Relaxed structures from a DFT study of these cases:
- an O vacancy with 2 N in place of 2 O beside it near the interface of amorphous SiO2 on amorphous InGaZnO4 (model 2)
- an O vacancy near the interface of amorphous SiO2 on amorphous InGaZnO4 (model 2)

They can include metastable forms and reference structures, such as a clean host or a free molecule. Learned potentials proposed many of the starting structures, and made any amorphous part.

A periodic cell (Ga20In20N2O147Si35Zn20, charge +2), relaxed in r2SCAN:
244
Lattice="11 0 0 0 11 0 0 0 26.7144" pbc="T T T"
In 10.996 9.026 0.04
In 8.394 5.77 0.054
O 3.531 9.035 0.148
Zn 9.046 1.149 0.226
O 7.01 1.44 0.182
Zn 10.77 3.51 0.544
O 7.258 3.931 0.531
O 6.704 6.883 0.74
Zn 5.895 0.137 0.927
O 6.793 9.452 0.914
O 9.744 10.537 1.009
Ga 2.563 10.493 1.091
Zn 2.674 7.54 1.208
O 9.738 7.806 1.27
Zn 2.416 2.518 1.677
O 3.951 6.221 1.705
O 4.251 0.019 1.795
O 9.625 2.42 1.833
O 1.457 9.149 1.808
O 1.084 4.064 1.946
O 9.098 5.311 2.056
O 1.655 0.828 2.159
Zn 10.731 6.545 2.276
In 8.488 9.196 2.257
Zn 10.606 0.667 2.428
In 7.906 3.414 2.55
In 5.718 6.651 2.587
O 3.495 3.261 3.046
O 1.475 6.801 2.983
In 2.832 5.203 3.161
O 6.643 1.986 3.39
O 7.451 7.625 3.455
Ga 4.588 10.226 3.454
In 0.021 3.503 3.621
O 6.767 5.047 3.624
Ga 1.645 8.571 3.611
O 8.963 10.754 3.569
O 3.545 8.724 3.739
Ga 8.494 5.978 3.762
O 6.381 10.144 3.8
Zn 4.854 2.363 4.018
Zn 1.96 0.819 4.238
O 0.19 1.592 4.268
O 10.021 6.809 4.347
Ga 7.383 0.626 4.425
O 9.184 4.044 4.362
O 4.46 6.212 4.448
O 3.889 0.594 4.49
O 0.959 9.978 4.624
O 1.532 4.588 5.036
Zn 10.138 0.039 5.137
Zn 6.915 8.643 5.155
Ga 5.795 5.118 5.322
Ga 3.732 7.672 5.46
O 4.631 3.614 5.644
O 1.785 7.727 5.585
O 8.668 1.249 5.665
In 0.274 6.238 5.874
O 5.043 8.95 6.003
Ga 2.791 3.586 6.078
O 6.215 0.916 6.219
O 6.698 6.728 6.173
O 8.327 9.471 6.237
O 2.395 1.781 6.301
In 9.093 3.161 6.345
O 7.159 4.211 6.367
In 4.346 0.026 6.49
Ga 1.153 9.461 6.463
O 0.013 10.934 6.92
O 9.71 5.23 6.963
O 3.907 6.658 7.077
Zn 6.175 2.682 7.17
Ga 7.895 5.787 7.236
Zn 7.87 0.294 7.302
O 2.726 9.904 7.293
Ga 0.921 1.435 7.416
O 10.845 2.912 7.508
Zn 5.54 7.658 7.532
O 10.995 8.373 7.574
Ga 9.14 8.787 7.699
O 2.668 4.091 7.851
O 8.021 2.206 8.119
Ga 2.91 5.869 8.367
O 8.662 7.162 8.437
O 4.487 0.661 8.577
Zn 10.985 4.489 8.588
O 1.042 6.117 8.634
Zn 3.311 2.48 8.818
O 5.373 3.117 8.868
O 6.924 5.428 8.888
O 8.36 10.019 8.895
O 5.478 8.737 9.046
O 1.697 1.313 9.103
Ga 0.818 7.889 9.217
In 3.655 9.81 9.197
O 2.621 7.993 9.659
Ga 8.604 2.624 9.785
Ga 5.508 4.665 9.836
O 4.048 5.796 9.829
Ga 8.347 5.997 9.892
O 9.376 4.423 10.065
O 9.973 1.456 10.156
Zn 9.676 10.565 10.224
In 5.365 1.484 10.352
In 6.939 9.026 10.434
Ga 0.719 1.916 10.519
O 0.042 9.05 10.49
O 3.777 2.801 10.772
O 1.027 3.738 10.781
O 7.351 2.189 11.105
O 3.366 10.599 11.096
Ga 3.689 7.149 11.166
O 8.002 7.201 11.194
O 5.981 10.743 11.325
Ga 2.71 3.958 11.633
O 6.084 4.875 11.571
O 8.552 9.831 11.716
Zn 10.572 4.62 11.847
In 1.51 10.026 11.805
O 5.335 7.968 11.857
O 0.876 1.032 12.111
O 3.038 5.703 12.248
N 10.902 6.432 12.245
In 9.617 8.142 12.42
O 2.732 8.273 12.385
In 7.449 0.462 12.628
Zn 6.925 3.494 12.615
In 6.667 6.497 12.805
In 4.34 9.761 12.816
Zn 1.44 7.046 13.189
O 2.564 3.436 13.388
O 0.313 9.075 13.435
O 6.129 2.031 13.533
N 10.248 3.629 13.458
O 7.895 4.865 13.626
O 9.01 0.871 13.835
In 0.845 2.214 13.851
O 8.176 7.599 13.901
O 2.455 10.503 13.857
O 5.693 10.641 14.136
In 3.409 5.092 14.292
O 5.212 6.282 14.383
Si 9.076 4.259 14.588
Si 1.148 9.928 14.586
Si 5.589 1.143 14.795
O 0.153 0.145 15.022
Si 9.509 0.097 15.143
O 2.097 6.574 15.053
O 4.102 1.568 15.244
O 8.873 9.624 15.248
Si 8.12 8.215 15.408
O 8.338 3.113 15.451
O 3.977 8.275 15.62
O 1.589 2.545 15.693
O 9.752 5.238 15.707
Si 5.248 7.272 15.704
O 6.539 8.21 15.773
O 1.417 8.995 15.864
O 6.581 1.291 16.072
Si 3.096 2.451 16.143
Si 2.478 7.805 16.087
O 3.833 4.02 16.16
O 9.159 0.856 16.51
Si 7.989 1.961 16.526
O 8.84 7.431 16.601
O 5.063 6.245 16.936
Si 9.333 5.979 17.107
Si 4.618 4.774 17.44
O 2.53 7.481 17.647
O 3.103 1.967 17.662
O 5.892 3.919 17.851
O 8.147 5.192 17.871
O 8.006 2.539 18.022
O 10.518 6.208 18.172
O 0.703 0.791 18.416
Si 7.373 3.931 18.522
O 3.608 4.855 18.664
Si 1.972 1.779 18.799
Si 2.547 7.921 19.216
O 1.36 3.199 19.262
O 9.835 9.78 19.269
O 2.956 9.463 19.448
Si 10.82 0.058 19.58
Si 10.822 6.561 19.739
O 1.099 7.54 19.793
O 2.862 1.087 19.964
O 3.62 7.054 20.035
O 7.357 3.957 20.124
Si 3.759 5.462 20.174
O 9.891 1.14 20.372
O 0.082 5.151 20.509
O 9.653 7.431 20.458
Si 2.53 10.611 20.527
Si 9.259 8.996 20.619
O 0.933 10.516 20.638
Si 1.218 3.997 20.664
O 5.212 5.239 20.762
O 2.609 4.747 21.042
O 7.668 9.055 20.975
Si 6.475 4.48 21.383
Si 9.364 0.592 21.815
O 0.952 2.865 21.788
O 7.742 0.543 21.923
O 9.793 9.98 21.854
O 3.168 10.486 21.978
Si 7.211 10.014 22.233
O 5.902 3.248 22.255
O 7.32 5.517 22.253
O 5.621 9.868 22.322
O 10.02 1.509 22.97
Si 4.377 10.612 23.015
Si 0.445 2.256 23.184
O 4.86 1.107 23.381
O 9.607 4.979 23.389
O 8.836 7.404 23.381
Si 8.255 5.887 23.511
Si 5.321 2.625 23.606
O 7.805 9.72 23.725
O 1.382 1.209 24.023
O 3.975 3.377 24.182
O 0.465 3.47 24.242
O 0.938 6.003 24.271
Si 8.857 8.674 24.383
O 3.873 9.921 24.381
Si 10.771 4.892 24.478
O 6.468 2.789 24.758
O 3.209 7.344 24.811
O 10.286 9.212 24.843
O 7.539 5.626 24.909
Si 2.051 6.362 25.386
O 5.579 8.316 25.45
Si 3.998 8.655 25.362
Si 1.218 1.249 25.644
Si 3.476 3.521 25.706
O 8.162 8.166 25.797
O 2.751 4.949 25.919
O 10.232 4.915 26.034
O 10.799 1.811 26.203
O 2.398 2.344 26.248
O 1.536 10.792 26.268
Si 6.377 2.89 26.371
Si 6.734 8.229 26.542
O 1.295 7.128 26.602
O 4.768 3.168 26.679

A periodic cell (Ga20In20N2O147Si35Zn20, charge +2), relaxed in r2SCAN:
244
Lattice="11 0 0 0 11 0 0 0 26.7144" pbc="T T T"
In 8.373 5.752 0.057
In 0.015 9.035 0.09
Zn 9.035 1.167 0.218
O 7.001 1.44 0.152
O 3.525 9.044 0.169
O 7.251 3.933 0.54
Zn 10.736 3.524 0.602
O 6.707 6.89 0.764
Zn 5.896 0.153 0.93
O 6.803 9.466 0.926
O 9.746 10.565 1.043
Ga 2.567 10.515 1.115
Zn 2.671 7.56 1.253
O 9.764 7.852 1.353
Zn 2.362 2.552 1.69
O 3.958 6.236 1.724
O 4.255 0.031 1.803
O 9.562 2.408 1.8
O 1.46 9.184 1.844
O 1.031 4.07 2.014
O 9.082 5.34 2.085
O 1.648 0.847 2.196
In 8.467 9.207 2.296
Zn 10.715 6.545 2.353
Zn 10.564 0.728 2.462
In 7.9 3.429 2.571
In 5.734 6.635 2.611
O 1.494 6.837 2.949
O 3.493 3.29 3.009
In 2.831 5.23 3.196
O 6.62 1.99 3.371
O 7.477 7.619 3.491
Ga 4.593 10.225 3.457
O 8.975 10.811 3.556
O 6.766 5.051 3.665
Ga 1.626 8.583 3.663
In 0.063 3.579 3.779
Ga 8.512 5.965 3.84
O 3.534 8.742 3.752
O 6.397 10.148 3.784
Zn 4.827 2.372 3.996
O 0.147 1.593 4.242
Zn 1.935 0.824 4.292
Ga 7.347 0.657 4.441
O 9.146 4.027 4.382
O 10.085 6.71 4.442
O 3.887 0.593 4.486
O 4.454 6.227 4.456
O 0.903 9.985 4.672
O 1.543 4.625 5.059
Zn 6.921 8.637 5.166
Zn 10.094 10.993 5.171
Ga 5.762 5.127 5.356
Ga 3.725 7.684 5.476
O 4.604 3.597 5.612
O 1.79 7.749 5.584
O 8.667 1.269 5.662
O 5.051 8.973 5.992
Ga 2.775 3.584 6.071
O 8.384 9.516 6.13
O 6.214 0.934 6.194
O 2.324 1.773 6.206
In 0.244 6.311 6.154
O 6.677 6.733 6.201
In 9.024 3.219 6.384
O 7.064 4.225 6.437
In 4.347 0.021 6.486
Ga 1.107 9.413 6.531
O 10.965 10.914 6.947
O 9.576 5.247 7.071
O 3.956 6.646 7.074
Zn 6.114 2.678 7.219
Zn 7.858 0.34 7.296
O 2.706 9.91 7.262
Ga 0.883 1.441 7.375
O 10.863 2.951 7.383
Ga 7.793 5.793 7.373
Zn 5.549 7.705 7.527
O 10.944 8.305 7.61
Ga 9.138 8.835 7.634
O 2.764 4.066 7.834
O 7.975 2.223 8.097
Ga 2.912 5.887 8.349
O 1.029 6.057 8.269
O 8.451 7.327 8.419
O 4.456 0.651 8.536
Zn 10.998 4.423 8.635
Zn 3.329 2.477 8.803
O 8.342 10.098 8.807
O 1.673 1.365 9.047
O 5.38 3.109 8.952
O 7.109 5.377 9.1
O 5.381 8.729 9.064
In 3.535 9.758 9.166
Ga 0.63 7.663 9.493
O 2.554 7.81 9.57
Ga 8.549 2.669 9.774
Ga 5.6 4.685 9.892
O 3.973 5.643 9.895
Ga 8.73 6.179 9.933
O 9.415 4.34 10.013
O 9.968 1.539 10.086
Zn 9.759 10.64 10.069
In 6.973 9.032 10.316
O 0.271 9.429 10.319
In 5.243 1.395 10.413
Ga 0.701 2.042 10.441
O 1.072 3.872 10.626
O 3.658 2.71 10.766
N 10.513 6.717 10.828
O 3.479 10.726 11.011
O 7.296 2.194 11.074
Ga 3.66 7.163 11.094
O 7.831 7.257 11.158
O 6.037 10.684 11.324
Ga 2.754 4.096 11.489
O 8.63 9.886 11.577
O 5.819 4.825 11.718
Zn 10.618 4.874 11.67
In 1.582 10.238 11.734
O 5.278 7.917 11.848
O 0.888 1.191 12.048
O 2.767 5.863 12.241
In 9.643 8.165 12.19
O 2.759 8.439 12.201
In 7.534 0.49 12.519
Zn 6.854 3.476 12.614
In 6.665 6.492 12.746
In 4.42 9.753 12.727
O 2.661 3.484 13.25
Zn 1.652 7.266 13.246
N 10.43 3.953 13.375
O 6.103 1.955 13.451
O 7.936 4.846 13.504
O 0.346 8.789 13.463
In 0.858 2.392 13.726
O 9.046 0.932 13.754
O 8.356 7.52 13.802
O 2.382 10.476 13.76
In 3.423 5.083 14.243
O 5.661 10.589 14.158
O 5.209 6.229 14.333
Si 9.146 4.325 14.489
Si 1.127 9.838 14.531
Si 5.595 1.109 14.752
O 0.112 0.026 14.92
Si 9.49 0.104 15.049
O 2.151 6.578 15.068
O 8.769 9.671 15.106
O 4.112 1.553 15.215
O 8.44 3.131 15.325
Si 8.2 8.187 15.282
O 1.601 2.558 15.579
Si 5.288 7.22 15.648
O 6.615 8.093 15.616
O 4.043 8.258 15.609
O 9.744 5.287 15.67
O 1.502 9.005 15.853
O 6.616 1.359 15.994
Si 3.091 2.439 16.088
O 3.829 4.005 16.133
Si 2.548 7.811 16.102
O 9.177 0.869 16.424
Si 8.043 2.014 16.422
O 8.929 7.507 16.542
O 5.094 6.214 16.895
Si 9.333 6.031 17.071
Si 4.625 4.753 17.408
O 3.042 1.952 17.604
O 2.589 7.496 17.66
O 5.894 3.897 17.833
O 8.102 5.273 17.805
O 8.078 2.621 17.912
O 10.495 6.206 18.173
O 0.68 0.781 18.417
Si 7.392 3.968 18.462
O 3.619 4.861 18.637
Si 1.953 1.769 18.777
Si 2.567 7.921 19.232
O 1.352 3.189 19.254
O 9.834 9.771 19.299
O 2.981 9.458 19.48
Si 10.817 0.051 19.596
Si 10.828 6.562 19.734
O 1.101 7.549 19.766
O 2.868 1.087 19.93
O 7.389 3.97 20.072
O 3.618 7.038 20.059
Si 3.778 5.444 20.156
O 9.891 1.133 20.394
O 0.113 5.157 20.505
O 9.669 7.424 20.482
Si 2.544 10.623 20.532
O 0.946 10.523 20.646
Si 1.233 3.987 20.658
O 5.241 5.229 20.725
Si 9.27 8.988 20.651
O 2.641 4.71 21.025
O 7.68 9.043 21.018
Si 6.509 4.477 21.347
Si 9.377 0.587 21.841
O 0.959 2.865 21.792
O 9.81 9.976 21.883
O 7.756 0.535 21.959
O 3.185 10.53 21.985
O 5.925 3.256 22.236
O 7.353 5.51 22.229
Si 7.221 10.008 22.269
O 5.63 9.871 22.356
O 10.032 1.514 22.988
Si 4.387 10.634 23.034
Si 0.457 2.266 23.195
O 4.88 1.127 23.391
O 9.614 4.976 23.408
O 8.85 7.402 23.405
Si 8.261 5.882 23.509
Si 5.335 2.652 23.596
O 7.814 9.712 23.764
O 1.391 1.22 24.041
O 3.983 3.396 24.178
O 0.483 3.484 24.25
O 0.931 6.02 24.302
Si 8.866 8.664 24.417
O 3.877 9.942 24.401
Si 10.776 4.897 24.501
O 6.481 2.825 24.748
O 3.209 7.365 24.823
O 7.527 5.626 24.901
O 10.289 9.211 24.892
Si 2.054 6.382 25.406
Si 3.999 8.673 25.38
O 5.582 8.334 25.474
Si 1.219 1.272 25.661
Si 3.481 3.538 25.705
O 8.172 8.143 25.828
O 2.761 4.968 25.927
O 10.224 4.915 26.055
O 10.801 1.832 26.218
O 2.397 2.37 26.262
O 1.539 10.819 26.297
Si 6.377 2.9 26.363
O 1.305 7.151 26.624
Si 6.738 8.234 26.564
O 4.773 3.177 26.671

A periodic cell (Ga20In20N2O147Si35Zn20, charge +2), relaxed in r2SCAN:
244
Lattice="11 0 0 0 11 0 0 0 26.7144" pbc="T T T"
In 8.382 5.767 0.078
In 10.982 9.023 0.066
Zn 9.013 1.133 0.221
O 6.972 1.436 0.176
O 3.508 9.043 0.169
O 7.222 3.931 0.543
Zn 10.713 3.494 0.581
O 6.694 6.894 0.744
Zn 5.863 0.138 0.938
O 6.767 9.459 0.928
O 9.715 10.526 1.031
Ga 2.529 10.509 1.113
Zn 2.653 7.549 1.245
O 9.703 7.783 1.261
Zn 2.352 2.529 1.701
O 3.929 6.202 1.704
O 4.211 0.06 1.799
O 9.56 2.371 1.806
O 1.421 9.174 1.833
O 1.025 4.064 1.975
O 9.075 5.278 2.048
O 1.606 0.835 2.195
Zn 10.714 6.531 2.275
In 8.458 9.169 2.272
Zn 10.556 0.683 2.46
In 7.876 3.379 2.552
In 5.688 6.64 2.581
O 1.477 6.823 2.926
O 3.439 3.258 3.068
In 2.807 5.217 3.192
O 6.603 1.958 3.398
Ga 4.557 10.229 3.44
O 7.419 7.597 3.454
O 6.727 5.022 3.604
Ga 1.641 8.581 3.645
O 8.972 10.731 3.579
In 0.04 3.567 3.716
Ga 8.46 5.94 3.747
O 3.549 8.716 3.704
O 6.354 10.12 3.767
Zn 4.806 2.343 4.02
Zn 1.925 0.832 4.293
O 0.154 1.617 4.29
O 9.138 4.011 4.346
O 10.012 6.752 4.266
Ga 7.342 0.59 4.431
O 3.852 0.57 4.516
O 4.418 6.192 4.469
O 0.927 9.998 4.667
O 1.492 4.636 5.067
Zn 6.834 8.599 5.136
Zn 10.151 0.029 5.166
Ga 5.768 5.082 5.304
Ga 3.705 7.643 5.492
O 1.81 7.728 5.502
O 8.66 1.207 5.645
O 4.59 3.6 5.638
In 0.163 6.402 5.935
O 5.01 8.91 6.023
Ga 2.749 3.627 6.098
O 6.633 6.67 6.15
O 6.192 0.856 6.177
O 8.175 9.452 6.239
O 2.345 1.812 6.313
In 9.068 3.14 6.325
O 7.135 4.155 6.333
Ga 1.065 9.4 6.516
In 4.321 10.943 6.498
O 9.624 5.24 6.939
O 10.993 10.936 6.999
Zn 6.164 2.619 7.084
O 10.777 8.181 7.131
O 3.83 6.701 7.166
Zn 7.864 0.225 7.274
Ga 7.799 5.738 7.27
O 2.662 9.837 7.319
Ga 0.893 1.465 7.458
O 10.802 2.938 7.519
Zn 5.536 7.58 7.571
Ga 9.057 8.639 7.615
O 2.681 4.121 7.873
O 8.017 2.124 8.067
Zn 10.809 4.596 8.518
Ga 2.865 5.887 8.462
O 8.417 7.126 8.484
O 4.445 0.525 8.565
Zn 3.36 2.484 8.757
O 5.365 2.953 8.778
O 6.691 5.357 8.813
O 0.992 6.121 8.758
O 8.417 9.955 8.844
O 1.721 1.46 9.142
O 5.441 8.656 9.098
In 3.584 9.683 9.197
Ga 8.611 2.577 9.718
Ga 5.41 4.441 9.902
O 2.65 7.861 9.884
O 9.278 4.393 9.966
O 3.992 5.654 9.966
Ga 8.013 5.819 10
Ga 0.815 7.409 10.118
Zn 9.789 10.547 10.086
O 10.001 1.461 10.167
In 5.346 1.352 10.302
In 7.056 8.979 10.318
O 0.214 9.215 10.411
Ga 0.701 2.009 10.556
O 4.052 3.043 10.788
O 7.346 2.087 11.014
O 1.032 3.791 10.971
O 3.449 10.674 11.08
O 8.028 7.2 11.198
Ga 3.782 7.141 11.255
O 6.057 10.65 11.306
O 6.563 4.876 11.397
Ga 2.777 4.073 11.591
O 8.641 9.848 11.636
Zn 10.524 4.813 11.841
N 0.118 6.678 11.764
In 1.595 10.038 11.795
O 5.419 7.901 11.872
O 0.951 1.039 12.092
In 9.69 8.168 12.315
O 3.023 5.777 12.353
O 2.878 8.397 12.511
In 7.539 0.458 12.551
Zn 7.362 3.454 12.567
In 4.524 9.75 12.711
In 6.731 6.508 12.833
N 9.384 3.901 13.118
Zn 1.483 7.105 13.161
O 2.83 3.41 13.317
O 6.282 2.101 13.522
O 0.386 9.053 13.455
O 8.948 0.79 13.932
In 1.747 1.713 13.851
O 8.357 7.547 13.865
O 2.389 10.669 13.96
O 7.557 4.958 14.093
O 5.697 10.71 14.101
In 3.436 5.096 14.346
O 5.188 6.322 14.359
Si 1.114 9.911 14.647
Si 5.67 1.216 14.743
Si 8.903 4.279 14.746
O 0.145 0.118 15.118
O 2.112 6.575 15.075
Si 9.507 0.045 15.216
O 4.158 1.666 15.196
O 9.017 9.515 15.33
Si 8.202 8.143 15.376
O 1.747 2.67 15.628
O 8.417 3.054 15.636
O 6.593 8.24 15.601
O 9.836 5.177 15.734
Si 5.298 7.307 15.673
O 4.013 8.289 15.665
O 1.466 8.985 15.898
O 6.556 1.297 16.101
Si 2.521 7.792 16.114
Si 3.226 2.544 16.204
O 3.963 4.08 16.218
O 9.106 0.735 16.61
Si 7.974 1.871 16.638
O 8.737 7.283 16.617
O 5.215 6.304 16.942
Si 9.408 5.916 17.147
Si 4.745 4.86 17.487
O 3.162 1.984 17.685
O 2.581 7.471 17.677
O 5.987 3.982 17.926
O 8.349 5.032 17.976
O 7.947 2.403 18.151
O 10.602 6.28 18.159
O 0.748 0.826 18.415
Si 7.45 3.858 18.623
O 3.682 4.936 18.665
Si 2.017 1.801 18.82
Si 2.595 7.949 19.236
O 1.42 3.231 19.266
O 9.865 9.804 19.259
O 2.998 9.496 19.44
Si 10.85 0.082 19.569
Si 10.874 6.603 19.744
O 1.146 7.584 19.822
O 2.9 1.109 19.985
O 3.664 7.1 20.08
O 7.411 3.917 20.22
Si 3.811 5.507 20.192
O 9.922 1.168 20.355
O 0.132 5.183 20.498
O 9.688 7.46 20.451
Si 2.56 10.626 20.534
Si 9.285 9.025 20.611
O 0.962 10.536 20.625
Si 1.265 4.028 20.672
O 5.272 5.269 20.747
O 2.661 4.774 21.043
O 7.693 9.079 20.967
Si 6.492 4.49 21.429
Si 9.383 0.623 21.797
O 0.989 2.897 21.793
O 9.819 10.013 21.84
O 7.761 0.569 21.898
O 3.18 10.481 21.988
Si 7.228 10.042 22.222
O 5.856 3.282 22.284
O 7.319 5.542 22.291
O 5.639 9.895 22.324
O 10.034 1.546 22.946
Si 4.387 10.618 23.03
Si 0.462 2.281 23.184
O 4.849 1.119 23.389
O 9.604 4.994 23.41
O 8.845 7.429 23.399
Si 8.264 5.914 23.539
Si 5.284 2.643 23.631
O 7.827 9.756 23.712
O 1.379 1.222 24.03
O 3.93 3.376 24.205
O 0.475 3.488 24.245
O 0.922 6.021 24.291
Si 8.856 8.704 24.395
O 3.876 9.93 24.394
Si 10.767 4.9 24.501
O 6.436 2.815 24.773
O 3.191 7.359 24.823
O 7.54 5.659 24.933
O 10.283 9.242 24.864
Si 2.035 6.379 25.406
Si 3.981 8.666 25.382
O 5.56 8.322 25.463
Si 1.19 1.259 25.652
Si 3.44 3.53 25.732
O 8.143 8.212 25.798
O 2.73 4.965 25.939
O 10.224 4.907 26.053
O 10.761 1.809 26.19
O 2.355 2.362 26.274
O 1.517 10.808 26.283
Si 6.342 2.892 26.387
Si 6.72 8.241 26.549
O 1.28 7.151 26.617
O 4.734 3.167 26.696

A periodic cell (Ga20In20N2O147Si35Zn20, charge +2), relaxed in r2SCAN:
244
Lattice="11 0 0 0 11 0 0 0 26.7144" pbc="T T T"
In 8.35 5.727 0.04
In 10.99 9.039 0.087
Zn 9.014 1.151 0.214
O 6.976 1.423 0.155
O 3.518 9.051 0.174
O 7.226 3.912 0.526
Zn 10.715 3.51 0.586
O 6.694 6.879 0.745
Zn 5.874 0.128 0.927
O 6.79 9.453 0.925
Ga 2.546 10.526 1.115
O 9.719 10.558 1.058
Zn 2.649 7.569 1.249
O 9.729 7.846 1.326
Zn 2.353 2.55 1.692
O 3.924 6.22 1.694
O 4.226 0.067 1.797
O 9.552 2.388 1.796
O 1.434 9.197 1.836
O 1.021 4.076 1.985
O 9.066 5.303 2.037
O 1.622 0.852 2.206
Zn 10.705 6.542 2.296
In 8.449 9.196 2.306
Zn 10.556 0.72 2.47
In 7.87 3.388 2.553
In 5.689 6.641 2.579
O 1.482 6.851 2.912
O 3.461 3.28 3.038
In 2.804 5.231 3.186
O 6.6 1.97 3.392
Ga 4.569 10.245 3.441
O 7.423 7.603 3.472
O 6.724 5.031 3.603
O 8.987 10.768 3.602
In 0.033 3.611 3.739
Ga 1.63 8.603 3.652
O 3.542 8.742 3.708
Ga 8.46 5.938 3.758
O 6.373 10.137 3.752
Zn 4.805 2.365 4.031
Zn 1.933 0.872 4.312
O 0.145 1.638 4.264
O 10.028 6.711 4.296
O 9.117 4.004 4.354
O 4.427 6.219 4.441
O 3.862 0.585 4.514
Ga 7.333 0.623 4.457
O 0.923 10.031 4.662
O 1.487 4.668 5.045
Zn 6.834 8.61 5.132
Zn 10.157 0.058 5.184
Ga 5.751 5.093 5.303
Ga 3.701 7.667 5.465
O 1.795 7.753 5.504
O 4.555 3.636 5.63
O 8.669 1.205 5.686
In 0.146 6.415 6.016
O 5.02 8.929 6.012
O 6.2 0.919 6.129
Ga 2.73 3.673 6.102
O 6.628 6.655 6.179
O 2.329 1.852 6.255
O 7.106 4.139 6.319
O 8.121 9.489 6.263
In 9.066 3.142 6.363
Ga 1.072 9.419 6.512
In 4.344 10.967 6.5
O 9.616 5.206 6.98
O 0.007 10.958 6.986
Zn 6.138 2.635 7.138
O 3.844 6.715 7.104
O 10.739 8.239 7.101
Zn 7.801 0.252 7.334
Ga 7.79 5.689 7.274
O 2.663 9.89 7.317
Ga 0.933 1.467 7.448
O 10.819 2.921 7.529
Zn 5.537 7.618 7.543
Ga 9.031 8.687 7.625
O 2.548 4.256 7.839
O 7.985 2.167 8.104
O 8.419 7.129 8.443
O 4.791 0.251 8.527
Ga 2.84 6.043 8.459
Zn 10.954 4.534 8.571
O 0.922 6.212 8.671
O 5.21 2.951 8.767
Zn 3.217 2.8 8.922
O 6.936 5.127 8.92
O 8.381 9.954 8.881
O 1.785 1.484 9.113
O 5.424 8.431 9.213
In 3.635 9.614 9.174
O 2.673 7.771 9.74
Ga 8.579 2.613 9.774
Ga 5.443 4.446 9.897
O 4.057 5.672 9.853
Ga 8.269 5.899 9.918
O 9.987 1.47 10.131
O 9.396 4.39 10.095
Ga 0.823 7.47 10.095
Zn 9.771 10.542 10.121
In 5.185 1.273 10.311
In 7.011 8.959 10.409
O 0.283 9.286 10.382
Ga 0.697 2.02 10.51
O 3.986 2.998 10.838
O 1.111 3.82 10.78
O 7.285 2.142 11.039
O 3.496 10.717 10.985
Ga 3.895 7.115 11.177
O 8.068 7.153 11.205
O 6.046 10.65 11.355
O 6.172 4.875 11.552
Ga 2.755 4.043 11.671
N 0.138 6.704 11.723
O 8.641 9.82 11.663
In 1.636 10.177 11.788
Zn 10.661 4.805 11.869
O 5.475 7.916 11.942
O 0.947 1.139 12.086
O 3.102 5.779 12.302
O 2.899 8.395 12.294
In 9.712 8.164 12.375
In 7.525 0.472 12.555
Zn 6.901 3.449 12.581
In 6.782 6.454 12.84
In 4.465 9.764 12.781
Zn 1.546 7.167 13.077
O 2.604 3.487 13.41
O 0.435 9.055 13.433
O 6.191 1.988 13.536
N 10.398 3.749 13.485
O 7.968 4.784 13.599
O 9.04 0.861 13.817
O 2.513 10.585 13.809
In 0.89 2.248 13.859
O 8.374 7.505 13.905
O 5.731 10.614 14.176
In 3.435 5.135 14.334
O 5.297 6.223 14.405
Si 9.148 4.229 14.593
Si 1.234 9.967 14.56
Si 5.648 1.12 14.806
O 0.202 0.164 14.973
O 2.122 6.65 15.007
Si 9.559 0.085 15.112
O 8.97 9.592 15.209
O 4.168 1.582 15.261
Si 8.242 8.174 15.387
O 8.423 3.086 15.465
O 4.076 8.252 15.617
O 1.646 2.544 15.702
O 9.789 5.229 15.717
Si 5.342 7.243 15.699
O 6.649 8.161 15.699
O 1.557 9.09 15.864
O 6.635 1.282 16.085
Si 2.554 7.844 16.064
Si 3.154 2.457 16.154
O 3.877 4.034 16.174
O 9.207 0.815 16.498
Si 8.051 1.935 16.53
O 8.917 7.426 16.631
O 5.155 6.243 16.957
Si 9.38 5.96 17.127
Si 4.68 4.776 17.448
O 2.577 7.493 17.623
O 3.143 1.977 17.677
O 5.934 3.892 17.863
O 8.186 5.173 17.878
O 8.065 2.518 18.028
O 10.558 6.172 18.2
O 0.731 0.811 18.425
Si 7.418 3.903 18.528
O 3.653 4.869 18.659
Si 2.007 1.791 18.809
Si 2.582 7.935 19.192
O 1.4 3.213 19.279
O 9.852 9.794 19.279
O 2.985 9.477 19.429
Si 10.845 0.069 19.582
Si 10.865 6.568 19.755
O 1.132 7.559 19.77
O 2.886 1.093 19.98
O 3.647 7.071 20.026
O 7.389 3.928 20.132
Si 3.803 5.481 20.165
O 9.919 1.151 20.381
O 0.143 5.174 20.548
O 9.696 7.444 20.471
Si 2.554 10.608 20.523
Si 9.289 9.007 20.631
O 0.957 10.512 20.633
Si 1.272 4.011 20.682
O 5.269 5.276 20.729
O 2.672 4.753 21.047
O 7.697 9.059 20.995
Si 6.502 4.489 21.372
Si 9.39 0.604 21.822
O 1.001 2.88 21.807
O 7.768 0.55 21.938
O 9.821 9.993 21.867
O 3.184 10.456 21.976
O 7.358 5.526 22.232
Si 7.234 10.022 22.247
O 5.88 3.288 22.256
O 5.644 9.883 22.345
O 10.042 1.532 22.971
Si 4.384 10.618 23.02
Si 0.469 2.273 23.194
O 4.835 1.13 23.351
O 9.614 4.971 23.405
O 8.866 7.405 23.406
Si 8.27 5.889 23.507
Si 5.291 2.647 23.596
O 7.822 9.722 23.742
O 1.389 1.217 24.042
O 3.943 3.386 24.187
O 0.488 3.484 24.257
O 0.923 6.024 24.296
Si 8.864 8.675 24.407
O 3.885 9.945 24.402
Si 10.774 4.896 24.498
O 6.439 2.798 24.749
O 3.196 7.37 24.828
O 7.519 5.627 24.888
O 10.281 9.234 24.888
Si 2.039 6.387 25.407
Si 3.991 8.676 25.383
O 5.571 8.329 25.471
Si 1.198 1.269 25.659
Si 3.45 3.536 25.715
O 8.161 8.155 25.811
O 2.74 4.971 25.932
O 10.217 4.912 26.048
O 10.771 1.818 26.203
O 2.364 2.372 26.273
O 1.521 10.818 26.298
Si 6.344 2.877 26.362
O 1.283 7.16 26.619
Si 6.733 8.229 26.554
O 4.743 3.166 26.678
